Relaxed structures from a DFT study of Hf(HN(CH3)2)(N(CH3)2)(NH) adsorbed on Hf/N-terminated HfN(100)

They can include metastable forms and reference structures, such as a clean host or a free molecule. Learned potentials proposed many of the starting structures, and made any amorphous part.

A slab (C4H14Hf41N43), relaxed in rev-vdW-DF2 with the first 40 atoms held:
102
Lattice="10.1277 0 0 0 10.1277 0 0 0 27.5" pbc="T T F"
N 0.01 0 6
Hf 5.074 0 6
N 3.048 1.013 6
Hf 8.112 1.013 6
Hf 1.023 2.026 6
N 6.087 2.026 6
Hf 4.061 3.038 6
N 9.125 3.038 6
N 2.035 4.051 6
Hf 7.099 4.051 6
Hf 0.01 5.064 6
N 5.074 5.064 6
Hf 3.048 6.077 6
N 8.112 6.077 6
N 1.023 7.089 6
Hf 6.087 7.089 6
N 4.061 8.102 6
Hf 9.125 8.102 6
Hf 2.035 9.115 6
N 7.099 9.115 6
Hf 0.01 0 8.265
N 5.074 0 8.265
Hf 3.048 1.013 8.265
N 8.112 1.013 8.265
N 1.023 2.026 8.265
Hf 6.087 2.026 8.265
N 4.061 3.038 8.265
Hf 9.125 3.038 8.265
Hf 2.035 4.051 8.265
N 7.099 4.051 8.265
N 0.01 5.064 8.265
Hf 5.074 5.064 8.265
N 3.048 6.077 8.265
Hf 8.112 6.077 8.265
Hf 1.023 7.089 8.265
N 6.087 7.089 8.265
Hf 4.061 8.102 8.265
N 9.125 8.102 8.265
N 2.035 9.115 8.265
Hf 7.099 9.115 8.265
Hf 5.105 0.001 10.516
Hf 0.991 2.015 10.529
Hf 4.074 3.029 10.526
N 9.12 3.032 10.549
Hf 7.109 4.024 10.525
Hf 10.125 5.045 10.528
Hf 3.049 6.076 10.512
Hf 6.1 7.11 10.525
Hf 9.112 8.132 10.52
Hf 2.022 9.125 10.524
N 0.004 0.001 10.561
N 3.051 1.013 10.563
Hf 8.113 1.005 10.627
N 6.091 2.019 10.569
N 2.036 4.046 10.55
N 5.08 5.069 10.557
N 8.113 6.077 10.553
N 1.014 7.085 10.56
N 4.061 8.107 10.559
N 7.099 9.114 10.578
Hf 3.048 1.013 12.706
Hf 2.048 4.05 12.701
Hf 5.064 5.08 12.703
Hf 8.116 6.071 12.697
Hf 1.033 7.068 12.703
Hf 4.042 8.098 12.703
N 8.112 1.006 12.846
N 1.044 2.036 12.801
Hf 6.021 2.066 12.797
Hf 9.145 3.088 12.831
N 7.086 4.074 12.798
N 0.017 5.082 12.838
N 3.05 6.075 12.845
N 6.079 7.075 12.844
N 9.14 8.069 12.77
Hf 0.083 10.087 12.813
N 5.047 10.124 12.772
N 4.047 3.042 12.865
N 2.053 9.102 12.863
Hf 7.076 9.063 12.954
Hf 8.204 0.977 14.967
N 7.169 9.384 15.067
N 9.116 3.092 15.183
H 0.924 2.27 15.438
H 0.881 4.07 15.437
H 7.284 4.121 15.41
H 8.739 5.186 15.457
C 8.328 4.187 15.748
H 6.599 8.775 15.661
C 0.334 3.147 15.75
H 0.315 3.187 16.864
H 8.34 4.169 16.859
H 0.169 9.446 17.054
N 8.78 0.763 17.293
H 8.675 8.793 17.354
H 9.474 1.493 17.488
C 9.377 9.586 17.639
H 7.171 2.035 17.821
H 6.808 0.293 17.852
C 7.571 1.046 18.09
H 9.602 9.517 18.719
H 7.777 1.02 19.175

A slab (C4H14Hf41N43), relaxed in rev-vdW-DF2 with the first 40 atoms held:
102
Lattice="10.1277 0 0 0 10.1277 0 0 0 27.5" pbc="T T F"
N 0.01 0 6
Hf 5.074 0 6
N 3.048 1.013 6
Hf 8.112 1.013 6
Hf 1.023 2.026 6
N 6.087 2.026 6
Hf 4.061 3.038 6
N 9.125 3.038 6
N 2.035 4.051 6
Hf 7.099 4.051 6
Hf 0.01 5.064 6
N 5.074 5.064 6
Hf 3.048 6.077 6
N 8.112 6.077 6
N 1.023 7.089 6
Hf 6.087 7.089 6
N 4.061 8.102 6
Hf 9.125 8.102 6
Hf 2.035 9.115 6
N 7.099 9.115 6
Hf 0.01 0 8.265
N 5.074 0 8.265
Hf 3.048 1.013 8.265
N 8.112 1.013 8.265
N 1.023 2.026 8.265
Hf 6.087 2.026 8.265
N 4.061 3.038 8.265
Hf 9.125 3.038 8.265
Hf 2.035 4.051 8.265
N 7.099 4.051 8.265
N 0.01 5.064 8.265
Hf 5.074 5.064 8.265
N 3.048 6.077 8.265
Hf 8.112 6.077 8.265
Hf 1.023 7.089 8.265
N 6.087 7.089 8.265
Hf 4.061 8.102 8.265
N 9.125 8.102 8.265
N 2.035 9.115 8.265
Hf 7.099 9.115 8.265
Hf 5.105 0 10.516
Hf 0.991 2.014 10.529
Hf 4.073 3.03 10.526
N 9.121 3.032 10.548
Hf 7.109 4.024 10.524
Hf 10.125 5.044 10.528
Hf 3.049 6.076 10.513
Hf 6.1 7.11 10.525
Hf 9.112 8.132 10.521
Hf 2.022 9.124 10.524
N 0.005 0.001 10.559
N 3.052 1.012 10.563
Hf 8.114 1.005 10.628
N 6.092 2.019 10.57
N 2.036 4.046 10.551
N 5.08 5.069 10.557
N 8.114 6.077 10.553
N 1.014 7.085 10.56
N 4.061 8.107 10.558
N 7.099 9.114 10.578
Hf 3.049 1.013 12.705
Hf 2.047 4.049 12.702
Hf 5.064 5.079 12.702
Hf 8.115 6.071 12.698
Hf 1.033 7.067 12.704
Hf 4.042 8.098 12.703
N 8.114 1.007 12.85
N 1.045 2.035 12.8
Hf 6.022 2.065 12.794
Hf 9.143 3.086 12.829
N 7.085 4.073 12.796
N 0.017 5.081 12.837
N 3.05 6.074 12.845
N 6.08 7.075 12.844
N 9.138 8.068 12.77
Hf 0.084 10.084 12.812
N 5.048 10.124 12.773
N 4.048 3.041 12.865
N 2.054 9.101 12.863
Hf 7.076 9.066 12.955
Hf 8.237 0.974 14.968
N 7.154 9.398 15.067
N 9.103 3.088 15.186
H 0.863 4.086 15.4
H 7.26 4.097 15.415
H 8.699 5.184 15.416
H 0.921 2.288 15.45
H 6.523 8.835 15.646
C 0.327 3.168 15.746
C 8.307 4.185 15.736
H 8.335 4.193 16.846
H 0.307 3.229 16.854
H 0.551 9.754 16.985
H 8.317 9.646 17.115
N 8.76 0.435 17.266
C 0.01 0.219 17.735
H 0.517 1.186 17.844
H 6.927 1.321 17.82
C 7.949 1.212 18.216
H 8.386 2.215 18.329
H 0.032 9.826 18.709
H 7.901 0.736 19.212

A slab (C4H14Hf41N43), relaxed in rev-vdW-DF2 with the first 40 atoms held:
102
Lattice="10.1277 0 0 0 10.1277 0 0 0 27.5" pbc="T T F"
N 0.01 0 6
Hf 5.074 0 6
N 3.048 1.013 6
Hf 8.112 1.013 6
Hf 1.023 2.026 6
N 6.087 2.026 6
Hf 4.061 3.038 6
N 9.125 3.038 6
N 2.035 4.051 6
Hf 7.099 4.051 6
Hf 0.01 5.064 6
N 5.074 5.064 6
Hf 3.048 6.077 6
N 8.112 6.077 6
N 1.023 7.089 6
Hf 6.087 7.089 6
N 4.061 8.102 6
Hf 9.125 8.102 6
Hf 2.035 9.115 6
N 7.099 9.115 6
Hf 0.01 0 8.265
N 5.074 0 8.265
Hf 3.048 1.013 8.265
N 8.112 1.013 8.265
N 1.023 2.026 8.265
Hf 6.087 2.026 8.265
N 4.061 3.038 8.265
Hf 9.125 3.038 8.265
Hf 2.035 4.051 8.265
N 7.099 4.051 8.265
N 0.01 5.064 8.265
Hf 5.074 5.064 8.265
N 3.048 6.077 8.265
Hf 8.112 6.077 8.265
Hf 1.023 7.089 8.265
N 6.087 7.089 8.265
Hf 4.061 8.102 8.265
N 9.125 8.102 8.265
N 2.035 9.115 8.265
Hf 7.099 9.115 8.265
Hf 5.064 0.029 10.527
N 3.053 1.019 10.55
Hf 8.099 1.022 10.525
Hf 1.054 2.034 10.527
Hf 7.068 4.047 10.518
Hf 0.024 5.054 10.524
Hf 3.063 6.048 10.518
Hf 6.074 7.069 10.525
Hf 9.125 8.103 10.512
Hf 2.048 9.134 10.529
N 0.009 0.005 10.55
N 6.084 2.031 10.566
Hf 4.064 3.045 10.627
N 9.123 3.038 10.563
N 2.042 4.05 10.565
N 5.074 5.065 10.576
N 8.113 6.072 10.56
N 1.032 7.093 10.559
N 4.061 8.102 10.553
N 7.093 9.11 10.558
Hf 10.126 0 12.7
Hf 9.127 3.038 12.704
Hf 8.133 6.08 12.705
Hf 1.014 7.109 12.703
Hf 4.058 8.108 12.695
Hf 7.111 9.099 12.704
Hf 3.022 0.964 12.834
N 1.002 2.017 12.802
Hf 6.152 1.987 12.807
N 4.065 3.047 12.843
Hf 1.969 4.087 12.808
N 7.13 4.058 12.769
N 3.033 6.106 12.769
N 6.096 7.105 12.845
N 9.125 8.104 12.845
N 2.028 9.096 12.84
N 5.086 10.104 12.799
N 8.129 1.009 12.864
N 10.125 5.075 12.862
Hf 5.102 5.117 12.951
Hf 4.056 3.041 14.968
N 4.963 4.833 15.068
N 3.038 0.974 15.174
H 1.114 1.817 15.42
H 4.862 10.055 15.403
H 1.15 0.017 15.516
H 3.393 9.013 15.507
H 5.353 5.567 15.665
C 1.703 0.955 15.768
C 3.822 10.014 15.758
H 1.742 0.986 16.881
H 3.831 10.062 16.871
N 3.994 2.953 17.383
H 5.919 2.094 17.536
H 2.16 3.993 17.52
H 3.543 2.064 17.625
H 5.87 3.866 17.638
H 3.614 5.006 17.624
C 5.358 2.946 17.946
C 3.175 4.05 17.935
H 5.344 2.884 19.05
H 3.129 4.008 19.039

A slab (C4H14Hf41N43), relaxed in rev-vdW-DF2 with the first 40 atoms held:
102
Lattice="10.1277 0 0 0 10.1277 0 0 0 27.5" pbc="T T F"
N 0.01 0 6
Hf 5.074 0 6
N 3.048 1.013 6
Hf 8.112 1.013 6
Hf 1.023 2.026 6
N 6.087 2.026 6
Hf 4.061 3.038 6
N 9.125 3.038 6
N 2.035 4.051 6
Hf 7.099 4.051 6
Hf 0.01 5.064 6
N 5.074 5.064 6
Hf 3.048 6.077 6
N 8.112 6.077 6
N 1.023 7.089 6
Hf 6.087 7.089 6
N 4.061 8.102 6
Hf 9.125 8.102 6
Hf 2.035 9.115 6
N 7.099 9.115 6
Hf 0.01 0 8.265
N 5.074 0 8.265
Hf 3.048 1.013 8.265
N 8.112 1.013 8.265
N 1.023 2.026 8.265
Hf 6.087 2.026 8.265
N 4.061 3.038 8.265
Hf 9.125 3.038 8.265
Hf 2.035 4.051 8.265
N 7.099 4.051 8.265
N 0.01 5.064 8.265
Hf 5.074 5.064 8.265
N 3.048 6.077 8.265
Hf 8.112 6.077 8.265
Hf 1.023 7.089 8.265
N 6.087 7.089 8.265
Hf 4.061 8.102 8.265
N 9.125 8.102 8.265
N 2.035 9.115 8.265
Hf 7.099 9.115 8.265
Hf 5.054 0.013 10.528
N 3.043 1.017 10.548
Hf 8.142 1.026 10.521
Hf 4.034 3.029 10.524
Hf 7.12 4.038 10.525
Hf 0.011 5.032 10.516
Hf 3.04 6.065 10.525
Hf 6.087 7.089 10.513
Hf 9.135 8.116 10.524
Hf 2.025 9.147 10.528
N 0.011 0.005 10.56
Hf 1.015 2.024 10.628
N 6.087 2.025 10.553
N 9.124 3.039 10.578
N 2.029 4.046 10.57
N 5.079 5.058 10.557
N 8.117 6.076 10.558
N 1.023 7.086 10.563
N 4.056 8.102 10.551
N 7.095 9.124 10.56
Hf 6.081 2.023 12.698
Hf 5.089 5.075 12.702
Hf 8.108 6.096 12.703
Hf 1.023 7.09 12.705
Hf 4.059 8.091 12.702
Hf 7.078 9.105 12.704
Hf 3.096 0.995 12.829
N 8.079 1 12.77
N 1.017 2.025 12.85
N 4.083 3.053 12.795
Hf 2.075 4.115 12.795
N 7.086 4.058 12.844
N 0.006 5.09 12.773
N 6.085 7.088 12.845
N 2.046 9.094 12.8
N 5.091 10.121 12.836
Hf 10.096 10.055 12.813
N 3.051 6.091 12.865
N 9.112 8.084 12.863
Hf 9.076 3.062 12.955
Hf 0.99 1.913 14.97
N 9.405 2.981 15.067
N 3.104 1.035 15.184
H 5.201 1.435 15.403
H 4.116 2.877 15.411
H 4.096 9.272 15.394
H 2.298 9.22 15.455
H 8.823 3.594 15.647
C 4.205 1.828 15.73
C 3.182 9.811 15.744
H 4.219 1.798 16.839
H 3.251 9.832 16.852
H 9.789 9.67 17.063
H 9.706 1.908 17.156
N 0.494 1.459 17.296
C 0.274 0.092 17.792
H 1.41 3.291 17.801
H 1.239 9.705 17.89
C 1.297 2.278 18.217
H 2.296 1.832 18.32
H 9.9 0.09 18.776
H 0.838 2.349 19.22
